Relaxed structures from a DFT study of interstitial Ta in Si (Fd-3m)

They can include metastable forms and reference structures, such as a clean host or a free molecule. Learned potentials proposed many of the starting structures, and made any amorphous part.

A periodic cell (Si256Ta, charge -1), relaxed in DD-r2SCAN (8.5% exact exchange):
257
Lattice="-10.8755 10.8755 10.8755 10.8755 -10.8755 10.8755 10.8755 10.8755 -10.8755" pbc="T T T"
Si 9.508 6.801 -6.79
Si 6.801 9.509 -6.79
Si 5.435 5.435 -5.435
Si 10.864 5.436 -5.438
Si 8.151 8.152 -5.433
Si 4.075 4.076 -4.077
Si 9.514 4.075 -4.075
Si 14.951 4.079 -4.081
Si 6.795 6.795 -4.076
Si 12.219 6.789 -4.07
Si 4.074 9.514 -4.075
Si 9.508 9.509 -4.082
Si 6.788 12.22 -4.07
Si 4.079 14.951 -4.081
Si 10.872 2.717 -2.716
Si 16.31 2.722 -2.721
Si 8.153 5.435 -2.716
Si 13.591 5.436 -2.717
Si 5.435 8.154 -2.716
Si 10.864 8.157 -2.717
Si 2.716 10.872 -2.717
Si 8.157 10.865 -2.717
Si 5.435 13.591 -2.717
Si 2.721 16.311 -2.721
Si 9.514 1.357 -1.357
Si 14.95 1.361 -1.362
Si 6.796 4.076 -1.357
Si 12.231 4.077 -1.357
Si 4.075 6.796 -1.357
Si 9.514 6.794 -1.356
Si 1.356 9.515 -1.357
Si 6.794 9.514 -1.356
Si 4.076 12.232 -1.357
Si 1.361 14.95 -1.362
Si 10.875 0 0.002
Si 16.311 0.011 0.001
Si 2.749 2.75 -0.031
Si 8.152 2.715 0.004
Si 13.592 2.72 -0.001
Si 5.439 5.44 0.003
Si 10.872 5.436 0.002
Si 2.715 8.153 0.004
Si 8.155 8.156 0.002
Si -0.001 10.876 0.002
Si 5.435 10.872 0.002
Si 2.719 13.593 -0.001
Si 0.01 16.312 0.001
Si 1.416 1.416 1.303
Si 9.515 -1.359 1.36
Si 14.959 -1.357 1.362
Si 6.791 1.357 1.362
Si 12.235 1.359 1.36
Si 17.676 1.367 1.353
Si 4.086 4.087 1.375
Si 9.514 4.076 1.362
Si 14.95 4.081 1.358
Si 1.356 6.791 1.362
Si 6.798 6.799 1.363
Si 12.232 6.799 1.358
Si -1.36 9.515 1.36
Si 4.076 9.515 1.362
Si 9.516 9.517 1.359
Si 1.358 12.236 1.36
Si 6.799 12.233 1.358
Si -1.357 14.96 1.362
Si 4.081 14.95 1.358
Si 1.366 17.677 1.353
Si 10.875 -2.717 2.719
Si 16.311 -2.718 2.73
Ta -0.001 0 2.719
Si 2.763 0 2.719
Si 8.155 0 2.719
Si 13.595 0 2.719
Si 18.987 0 2.719
Si 5.439 2.718 2.73
Si 10.875 2.717 2.719
Si 16.311 2.718 2.708
Si -0.001 2.763 2.719
Si 2.718 5.44 2.73
Si 8.158 5.44 2.722
Si 13.592 5.44 2.716
Si -0.001 8.155 2.719
Si 5.439 8.159 2.722
Si 10.875 8.159 2.719
Si -2.718 10.876 2.719
Si 2.716 10.876 2.719
Si 8.158 10.876 2.719
Si -0.001 13.596 2.719
Si 5.439 13.592 2.716
Si -2.719 16.312 2.73
Si 2.718 16.312 2.708
Si -0.001 18.988 2.719
Si 9.514 -4.076 4.076
Si 14.95 -4.081 4.08
Si 1.416 -1.417 4.136
Si 6.791 -1.357 4.076
Si 12.235 -1.359 4.078
Si -1.417 1.417 4.136
Si 4.074 1.367 4.086
Si 9.515 1.359 4.078
Si 14.959 1.357 4.076
Si 1.366 4.074 4.086
Si 6.8 4.081 4.08
Si 12.236 4.076 4.076
Si -1.357 6.791 4.076
Si 4.081 6.801 4.08
Si 9.518 6.799 4.08
Si -4.077 9.515 4.076
Si 1.358 9.515 4.078
Si 6.799 9.519 4.08
Si -1.36 12.236 4.078
Si 4.076 12.237 4.076
Si -4.082 14.95 4.08
Si 1.356 14.96 4.076
Si 10.872 -5.436 5.436
Si 8.152 -2.715 5.434
Si 13.592 -2.72 5.439
Si 5.439 0.011 5.437
Si 10.875 0 5.436
Si 16.311 -0.011 5.437
Si 2.723 2.724 5.443
Si 8.158 2.72 5.439
Si 13.598 2.715 5.434
Si 0.01 5.44 5.437
Si 5.44 5.44 5.441
Si 10.878 5.436 5.436
Si -2.716 8.153 5.434
Si 2.719 8.158 5.439
Si 8.16 8.16 5.442
Si -5.436 10.872 5.436
Si -0.001 10.876 5.436
Si 5.435 10.879 5.436
Si -2.72 13.593 5.439
Si 2.715 13.598 5.434
Si 2.749 -2.75 5.469
Si -0.001 0 5.483
Si -2.75 2.75 5.469
Si 9.514 -6.794 6.794
Si 6.796 -4.076 6.795
Si 12.231 -4.076 6.796
Si 9.514 -1.357 6.795
Si 4.086 -1.344 6.806
Si 1.366 1.367 6.793
Si 6.8 1.361 6.8
Si 12.236 1.357 6.795
Si -1.345 4.087 6.806
Si 4.08 4.08 6.799
Si 9.518 4.077 6.796
Si -4.076 6.796 6.795
Si 1.361 6.801 6.8
Si 6.799 6.8 6.799
Si 12.236 6.794 6.794
Si -6.795 9.514 6.794
Si -1.358 9.515 6.795
Si 4.076 9.519 6.796
Si 9.518 9.519 6.803
Si -4.077 12.232 6.796
Si 1.356 12.237 6.795
Si 6.794 12.237 6.794
Si 10.864 -8.157 8.155
Si 8.153 -5.435 8.154
Si 13.591 -5.436 8.155
Si 5.439 -2.716 8.159
Si 10.872 -2.717 8.155
Si 2.718 0.011 8.159
Si 8.158 0.003 8.159
Si 0.01 2.718 8.159
Si 5.44 2.722 8.159
Si 10.878 2.717 8.155
Si -2.716 5.44 8.159
Si 2.721 5.44 8.159
Si 8.159 5.436 8.155
Si -5.436 8.154 8.154
Si 0.003 8.159 8.159
Si 5.435 8.16 8.155
Si 10.886 8.157 8.155
Si -2.717 10.872 8.155
Si 2.716 10.879 8.155
Si 8.157 10.886 8.155
Si -5.437 13.591 8.155
Si 9.508 -9.509 9.52
Si 6.795 -6.795 9.514
Si 12.219 -6.789 9.508
Si 4.075 -4.076 9.515
Si 9.514 -4.075 9.513
Si 1.356 -1.357 9.51
Si 6.798 -1.356 9.518
Si -1.357 1.357 9.51
Si 4.081 1.361 9.52
Si 9.518 1.361 9.518
Si -4.076 4.076 9.515
Si 1.361 4.081 9.52
Si 6.799 4.079 9.519
Si -6.796 6.795 9.514
Si -1.357 6.799 9.518
Si 4.079 6.8 9.519
Si 9.531 6.789 9.508
Si -9.51 9.509 9.52
Si -4.075 9.514 9.513
Si 1.36 9.519 9.519
Si 6.788 9.532 9.508
Si -6.79 12.22 9.508
Si 8.125 8.126 10.845
Si 8.151 -8.152 10.871
Si 5.435 -5.435 10.873
Si 10.864 -5.436 10.876
Si 2.715 -2.715 10.872
Si 8.155 -2.717 10.875
Si -0.001 0 10.874
Si 5.439 0.003 10.878
Si -2.716 2.715 10.872
Si 2.719 2.72 10.878
Si 8.16 2.723 10.879
Si -5.436 5.435 10.873
Si 0.003 5.44 10.878
Si 5.435 5.436 10.879
Si -8.152 8.152 10.871
Si -2.718 8.156 10.875
Si 2.722 8.16 10.879
Si -5.437 10.865 10.876
Si 9.508 -6.801 12.228
Si 6.794 -4.075 12.233
Si 4.076 -1.357 12.234
Si 1.358 1.359 12.235
Si 6.799 1.361 12.238
Si -1.358 4.076 12.234
Si 4.076 4.077 12.238
Si -4.075 6.794 12.233
Si 1.36 6.799 12.238
Si -6.802 9.509 12.228
Si 9.458 9.459 12.178
Si 6.788 6.789 12.251
Si 8.157 -5.436 13.584
Si 5.435 -2.717 13.591
Si 2.716 0 13.595
Si -0.001 2.717 13.595
Si 5.435 2.717 13.598
Si -2.717 5.436 13.591
Si 2.716 5.436 13.598
Si -5.437 8.157 13.584
Si 6.788 -6.789 14.939
Si -6.79 6.789 14.939
Si 4.076 -4.076 14.951
Si 1.358 -1.359 14.955
Si -1.36 1.359 14.955
Si 4.076 1.357 14.956
Si -4.077 4.077 14.951
Si 1.356 4.076 14.956
Si 5.435 -5.436 16.31
Si 2.719 -2.72 16.312
Si -0.001 0 16.315
Si -2.72 2.72 16.312
Si 2.715 2.715 16.317
Si -5.437 5.436 16.31
Si 1.356 1.357 17.679
Si 2.718 -0.011 19.031
Si -0.001 0 21.707

A periodic cell (Si256Ta, charge +2, net moment 3 μB), relaxed in r2SCAN:
257
Lattice="-10.8885 10.8885 10.8885 10.8885 -10.8885 10.8885 10.8885 10.8885 -10.8885" pbc="T T T"
Si 9.508 6.792 -6.787
Si 6.791 9.509 -6.787
Si 8.155 8.156 -5.433
Si 9.522 4.077 -4.079
Si 6.795 6.796 -4.074
Si 12.23 6.786 -4.063
Si 9.508 9.509 -4.07
Si 6.785 12.231 -4.063
Si 10.888 2.719 -2.721
Si 8.166 5.442 -2.719
Si 13.614 5.435 -2.713
Si 5.441 8.167 -2.72
Si 10.887 8.165 -2.709
Si 8.164 10.888 -2.709
Si 5.434 13.615 -2.713
Si 9.527 1.359 -1.361
Si 14.964 1.365 -1.365
Si 6.806 4.08 -1.358
Si 12.244 4.08 -1.358
Si 4.079 6.807 -1.358
Si 9.522 6.801 -1.354
Si 1.358 9.528 -1.361
Si 6.8 9.523 -1.355
Si 4.079 12.245 -1.358
Si 1.364 14.965 -1.365
Si 2.785 2.786 -0.064
Si 5.457 -0.001 -0.001
Si 10.887 0 0
Si 16.318 0.001 -0.001
Si 8.169 2.722 0
Si 13.606 2.721 0.001
Si 10.888 5.443 0.003
Si 5.452 5.453 -0.004
Si 2.721 8.17 0
Si 8.166 8.167 0.003
Si -0.001 10.888 0
Si 5.442 10.889 0.003
Si 2.72 13.607 0.001
Si 0 16.319 -0.001
Si 1.436 1.436 1.286
Si 17.679 1.38 1.343
Si 1.379 17.68 1.343
Si 9.529 -1.361 1.361
Si 14.963 -1.36 1.362
Si 6.812 1.36 1.362
Si 12.246 1.361 1.361
Si 4.102 4.103 1.38
Si 9.527 4.083 1.363
Si 14.964 4.087 1.357
Si 1.359 6.813 1.362
Si 6.807 6.808 1.366
Si 12.247 6.806 1.362
Si -1.362 9.53 1.361
Si 4.082 9.528 1.363
Si 9.526 9.527 1.364
Si 1.36 12.247 1.361
Si 6.805 12.248 1.362
Si -1.361 14.964 1.362
Si 4.086 14.965 1.357
Si 5.457 -2.724 2.721
Si 10.887 -2.722 2.722
Si 16.318 -2.724 2.723
Ta -0.001 0 2.722
Si 2.785 0 2.722
Si 8.171 0 2.722
Si 13.604 0 2.722
Si 18.99 0 2.722
Si 5.457 2.724 2.723
Si 10.887 2.722 2.722
Si 16.318 2.724 2.721
Si -0.001 2.786 2.722
Si 8.168 5.445 2.722
Si 13.607 5.445 2.723
Si 2.723 5.458 2.723
Si -0.001 8.172 2.722
Si 5.444 8.169 2.722
Si 10.887 8.166 2.722
Si -2.723 10.888 2.722
Si 2.721 10.888 2.722
Si 8.165 10.889 2.722
Si -0.001 13.605 2.722
Si 5.444 13.608 2.723
Si -2.725 16.319 2.723
Si 2.723 16.319 2.722
Si -0.001 18.991 2.722
Si 9.527 -4.083 4.082
Si 14.964 -4.087 4.088
Si 6.812 -1.36 4.082
Si 12.246 -1.361 4.083
Si 4.096 1.38 4.102
Si 9.529 1.361 4.084
Si 14.963 1.36 4.082
Si 1.379 4.097 4.102
Si 6.811 4.087 4.088
Si 12.248 4.083 4.082
Si -1.361 6.812 4.082
Si 4.086 6.812 4.088
Si 9.528 6.806 4.083
Si -4.084 9.528 4.082
Si 1.36 9.53 4.083
Si 6.805 9.529 4.083
Si -1.362 12.247 4.084
Si 4.082 12.249 4.082
Si -4.088 14.965 4.088
Si 1.359 14.964 4.082
Si 1.435 -1.437 4.159
Si -1.438 1.436 4.159
Si 10.888 -5.443 5.442
Si 8.169 -2.722 5.444
Si 13.606 -2.721 5.443
Si 5.457 0.001 5.446
Si 10.887 0 5.444
Si 16.318 -0.001 5.446
Si 8.169 2.721 5.443
Si 13.606 2.722 5.444
Si 5.446 5.447 5.444
Si 10.887 5.443 5.442
Si 0 5.458 5.446
Si -2.723 8.17 5.444
Si 2.72 8.17 5.443
Si 8.165 8.166 5.441
Si -0.001 10.889 5.444
Si 5.442 10.888 5.442
Si -2.722 13.607 5.444
Si 2.721 13.607 5.444
Si -0.002 16.319 5.446
Si 2.785 -2.786 5.508
Si -0.001 0 5.508
Si 2.732 2.733 5.455
Si -2.787 2.786 5.508
Si 6.806 -4.08 6.803
Si 12.244 -4.08 6.802
Si 9.527 -1.359 6.805
Si 14.964 -1.365 6.809
Si 4.102 -1.343 6.825
Si 1.379 1.379 6.819
Si 6.811 1.365 6.809
Si 12.248 1.359 6.805
Si -1.343 4.103 6.825
Si 4.092 4.092 6.815
Si 9.531 4.08 6.802
Si 14.969 4.08 6.803
Si -4.081 6.807 6.803
Si 1.364 6.812 6.809
Si 6.807 6.808 6.803
Si 12.253 6.801 6.799
Si -1.36 9.528 6.805
Si 4.079 9.532 6.802
Si 9.528 9.528 6.798
Si -4.081 12.245 6.802
Si 1.358 12.249 6.805
Si 6.8 12.254 6.799
Si 4.079 14.97 6.803
Si 8.166 -5.442 8.164
Si 13.614 -5.435 8.157
Si 5.452 -2.727 8.176
Si 10.888 -2.719 8.166
Si 2.723 0.001 8.18
Si 8.168 0 8.167
Si 13.607 0 8.167
Si 0 2.724 8.18
Si 5.446 2.721 8.169
Si 10.887 2.719 8.166
Si 2.72 5.447 8.169
Si 8.161 5.435 8.157
Si 13.609 5.442 8.164
Si -2.728 5.453 8.175
Si -5.443 8.167 8.164
Si -0.001 8.169 8.167
Si 5.434 8.162 8.157
Si 10.888 8.165 8.153
Si -2.72 10.889 8.166
Si 2.718 10.888 8.166
Si 8.164 10.889 8.153
Si -5.436 13.615 8.157
Si 5.441 13.61 8.164
Si 9.508 -9.509 9.514
Si 6.795 -6.796 9.518
Si 12.23 -6.786 9.508
Si 4.079 -4.081 9.53
Si 9.522 -4.077 9.524
Si 1.359 -1.36 9.535
Si 6.807 -1.356 9.531
Si -1.361 1.36 9.535
Si 4.086 1.365 9.534
Si 9.528 1.361 9.528
Si -4.081 4.081 9.53
Si 1.364 4.087 9.534
Si 6.807 4.081 9.53
Si -6.797 6.796 9.518
Si -1.357 6.808 9.531
Si 4.08 6.808 9.53
Si 9.545 6.785 9.508
Si -9.51 9.509 9.514
Si -4.078 9.523 9.523
Si 1.36 9.529 9.528
Si 6.785 9.546 9.508
Si -6.787 12.231 9.508
Si 8.102 8.103 10.825
Si 8.155 -8.156 10.878
Si 5.441 -5.442 10.889
Si 10.887 -5.431 10.887
Si 2.721 -2.722 10.892
Si 8.166 -2.719 10.889
Si -0.001 0 10.894
Si 5.444 0 10.891
Si -2.723 2.722 10.892
Si 2.72 2.721 10.892
Si 8.165 2.718 10.889
Si -5.443 5.442 10.889
Si -0.001 5.445 10.891
Si 5.434 5.435 10.884
Si -8.157 8.156 10.878
Si -2.72 8.167 10.889
Si 2.717 8.166 10.889
Si 9.508 -6.792 12.231
Si 6.8 -4.077 12.245
Si -4.078 6.801 12.245
Si -6.793 9.509 12.231
Si 9.451 9.452 12.174
Si 4.082 -1.36 12.25
Si 1.36 1.361 12.252
Si 6.805 1.361 12.251
Si -1.36 4.083 12.25
Si 4.079 4.08 12.255
Si 1.36 6.806 12.251
Si 6.785 6.786 12.268
Si 8.164 -5.431 13.61
Si 5.442 -2.719 13.611
Si 2.721 0 13.611
Si -0.001 2.722 13.611
Si 5.442 2.719 13.611
Si -2.72 5.443 13.611
Si 2.718 5.443 13.61
Si 6.785 -6.786 14.953
Si 4.079 -4.08 14.967
Si 1.36 -1.361 14.969
Si -1.362 1.361 14.969
Si 4.082 1.359 14.971
Si -4.081 4.08 14.967
Si 1.358 4.083 14.971
Si -6.787 6.786 14.953
Si 5.434 -5.435 16.337
Si 2.72 -2.721 16.329
Si -0.001 0 16.327
Si 5.444 0 16.33
Si -2.722 2.721 16.33
Si 2.721 2.722 16.329
Si -5.436 5.435 16.337
Si 5.441 5.442 16.332
Si 4.086 -1.365 17.688
Si 1.359 1.36 17.687
Si -1.366 4.087 17.688
Si 4.079 4.08 17.692
Si 2.722 -0.001 19.042
Si -0.002 2.724 19.042
Si -0.001 0 21.713

A periodic cell (Si256Ta, charge +1, net moment 2 μB), relaxed in r2SCAN:
257
Lattice="-10.8885 10.8885 10.8885 10.8885 -10.8885 10.8885 10.8885 10.8885 -10.8885" pbc="T T T"
Si 9.516 6.804 -6.794
Si 6.804 9.516 -6.794
Si 5.442 5.442 -5.444
Si 13.658 8.104 -5.382
Si 8.158 8.159 -5.437
Si 10.882 10.883 -5.419
Si 8.103 13.658 -5.382
Si 9.523 4.079 -4.081
Si 6.799 6.799 -4.077
Si 12.229 6.782 -4.06
Si 9.516 9.516 -4.082
Si 6.781 12.229 -4.06
Si 5.447 2.724 -2.726
Si 10.888 2.721 -2.722
Si 2.724 5.448 -2.726
Si 8.165 5.442 -2.72
Si 13.612 5.433 -2.711
Si 5.442 8.166 -2.72
Si 10.884 8.168 -2.713
Si 2.72 10.888 -2.722
Si 8.167 10.884 -2.713
Si 5.433 13.613 -2.711
Si 9.527 1.36 -1.361
Si 14.969 1.364 -1.362
Si 6.806 4.081 -1.359
Si 12.246 4.077 -1.355
Si 4.081 6.806 -1.359
Si 9.523 6.803 -1.357
Si 1.36 9.528 -1.361
Si 6.802 9.523 -1.357
Si 4.076 12.247 -1.355
Si 1.363 14.97 -1.362
Si 10.888 0.001 0
Si 16.327 0.004 0.003
Si 8.167 2.722 0.001
Si 13.609 2.719 0.003
Si 2.759 2.76 -0.037
Si 5.447 5.448 -0.002
Si 10.888 5.444 0.001
Si 2.721 8.168 0.001
Si 8.164 8.165 0.003
Si 0 10.889 0
Si 5.443 10.888 0.001
Si 10.886 10.887 0.003
Si 2.718 13.609 0.003
Si 0.003 16.328 0.003
Si 1.412 1.413 1.309
Si 9.529 -1.36 1.36
Si 14.969 -1.359 1.363
Si 6.809 1.36 1.362
Si 12.248 1.359 1.363
Si 17.699 1.369 1.353
Si 4.094 4.095 1.377
Si 9.527 4.083 1.362
Si 14.969 4.084 1.358
Si 1.36 6.809 1.362
Si 6.805 6.806 1.365
Si 12.248 6.806 1.361
Si -1.361 9.529 1.36
Si 4.083 9.528 1.362
Si 9.525 9.526 1.362
Si 1.359 12.248 1.363
Si 6.805 12.249 1.361
Si -1.36 14.969 1.363
Si 4.083 14.97 1.358
Si 1.368 17.699 1.353
Si 10.888 -2.721 2.721
Si 16.323 -2.721 2.727
Ta -0.001 0 2.722
Si 2.809 -0.016 2.738
Si 8.169 0 2.722
Si 13.607 -0.002 2.724
Si 19.029 -0.006 2.728
Si 5.456 2.727 2.726
Si 10.888 2.722 2.721
Si 16.327 2.719 2.718
Si -0.017 2.81 2.738
Si 8.17 5.447 2.723
Si 13.61 5.444 2.721
Si 2.726 5.457 2.726
Si 0 8.17 2.722
Si 5.446 8.17 2.723
Si 10.889 8.167 2.722
Si -2.722 10.889 2.721
Si 2.721 10.889 2.721
Si 8.167 10.89 2.722
Si -0.002 13.608 2.724
Si 5.443 13.61 2.721
Si -2.721 16.324 2.727
Si 2.718 16.328 2.718
Si -0.006 19.03 2.728
Si 9.527 -4.081 4.08
Si 14.967 -4.086 4.087
Si 1.477 -1.417 4.139
Si 6.807 -1.359 4.081
Si 12.248 -1.362 4.085
Si 4.1 1.382 4.102
Si 9.529 1.362 4.083
Si 14.969 1.36 4.081
Si -1.417 1.478 4.139
Si 1.382 4.101 4.102
Si 6.813 4.089 4.087
Si 12.25 4.081 4.08
Si -1.36 6.808 4.081
Si 4.088 6.814 4.087
Si 9.53 6.807 4.083
Si -4.082 9.528 4.08
Si 1.361 9.529 4.083
Si 6.807 9.53 4.083
Si -1.363 12.248 4.085
Si 4.081 12.25 4.08
Si -4.086 14.968 4.087
Si 1.359 14.969 4.081
Si 10.887 -5.442 5.44
Si 8.167 -2.72 5.443
Si 13.607 -2.724 5.446
Si 5.455 0.004 5.447
Si 10.888 0.001 5.443
Si 16.323 -0.004 5.443
Si 8.169 2.721 5.445
Si 13.609 2.721 5.443
Si 5.447 5.447 5.444
Si 10.889 5.441 5.44
Si 0.004 5.455 5.447
Si -2.721 8.168 5.443
Si 2.721 8.169 5.445
Si 8.168 8.168 5.443
Si -5.442 10.888 5.44
Si 0.001 10.889 5.443
Si 5.441 10.889 5.44
Si -2.724 13.607 5.446
Si 2.721 13.61 5.443
Si -0.005 16.324 5.443
Si 2.731 2.732 5.452
Si 6.806 -4.08 6.802
Si 12.245 -4.083 6.805
Si 9.527 -1.358 6.803
Si 14.967 -1.365 6.808
Si 4.097 -1.345 6.82
Si 1.368 1.369 6.8
Si 6.812 1.363 6.811
Si 12.249 1.36 6.805
Si -1.346 4.098 6.82
Si 4.09 4.09 6.812
Si 9.531 4.081 6.803
Si 14.97 4.081 6.803
Si -4.081 6.806 6.802
Si 1.363 6.813 6.811
Si 6.808 6.808 6.804
Si 12.251 6.799 6.798
Si -1.359 9.528 6.803
Si 4.08 9.532 6.803
Si 9.529 9.529 6.803
Si -4.084 12.246 6.805
Si 1.36 12.25 6.805
Si 6.799 12.252 6.798
Si 4.08 14.97 6.803
Si 8.166 -5.441 8.163
Si 5.45 -2.724 8.173
Si 10.887 -2.718 8.164
Si 2.718 0.004 8.171
Si 8.17 0.001 8.169
Si 0.003 2.719 8.171
Si 5.446 2.722 8.169
Si 10.889 2.722 8.167
Si 2.722 5.447 8.169
Si 8.164 5.438 8.16
Si 13.61 5.442 8.164
Si -2.725 5.451 8.173
Si -5.442 8.167 8.163
Si 0 8.171 8.169
Si 5.437 8.164 8.16
Si 10.892 8.164 8.155
Si -2.719 10.888 8.164
Si 2.721 10.89 8.167
Si 8.163 10.893 8.155
Si 5.442 13.611 8.164
Si 9.508 -9.506 9.51
Si 6.798 -6.798 9.52
Si 12.233 -6.793 9.516
Si 4.08 -4.081 9.529
Si 9.523 -4.075 9.522
Si 1.359 -1.359 9.53
Si 6.807 -1.357 9.53
Si -1.36 1.36 9.53
Si 4.084 1.364 9.529
Si 9.53 1.362 9.529
Si -4.081 4.081 9.529
Si 1.363 4.084 9.529
Si 6.807 4.082 9.53
Si -6.799 6.799 9.52
Si -1.357 6.808 9.53
Si 4.081 6.808 9.53
Si 9.543 6.79 9.513
Si -9.507 9.509 9.51
Si -4.076 9.524 9.522
Si 1.361 9.53 9.529
Si 6.79 9.543 9.513
Si -6.794 12.234 9.516
Si 8.103 8.104 10.841
Si 10.872 10.872 10.801
Si 8.158 -8.157 10.879
Si 5.442 -5.442 10.888
Si 10.885 -5.432 10.884
Si 2.721 -2.721 10.889
Si 8.165 -2.719 10.889
Si 5.443 0.002 10.889
Si -2.721 2.721 10.889
Si 2.718 2.719 10.89
Si 8.167 2.721 10.89
Si -5.442 5.442 10.888
Si 0.001 5.444 10.889
Si 5.433 5.433 10.887
Si -8.157 8.159 10.879
Si -2.72 8.166 10.889
Si 2.721 8.168 10.89
Si -5.432 10.885 10.884
Si 9.471 9.472 12.133
Si 9.508 -6.788 12.229
Si 6.799 -4.076 12.247
Si 4.081 -1.358 12.249
Si -1.359 4.081 12.249
Si -4.076 6.799 12.247
Si -6.788 9.509 12.229
Si 1.359 1.359 12.251
Si 6.805 1.362 12.25
Si 4.076 4.077 12.253
Si 1.361 6.806 12.25
Si 6.781 6.782 12.27
Si 8.163 -5.433 13.606
Si 5.441 -2.718 13.61
Si 2.721 0.001 13.61
Si 0 2.722 13.61
Si 5.443 2.721 13.611
Si -2.718 5.441 13.61
Si 2.72 5.444 13.611
Si -5.434 8.164 13.606
Si 6.79 -6.791 14.956
Si 4.08 -4.081 14.967
Si 1.361 -1.36 14.97
Si -1.361 1.362 14.97
Si 4.083 1.36 14.971
Si -4.081 4.08 14.967
Si 1.36 4.083 14.971
Si -6.791 6.79 14.956
Si 5.437 -5.438 16.335
Si 2.721 -2.722 16.33
Si 0 0 16.329
Si -2.723 2.721 16.33
Si 2.721 2.722 16.331
Si -5.439 5.438 16.335
Si 4.088 -1.365 17.686
Si 1.36 1.36 17.69
Si -1.365 4.089 17.686
Si 4.081 4.081 17.693
Si 2.726 -0.003 19.042
Si -0.004 2.727 19.042
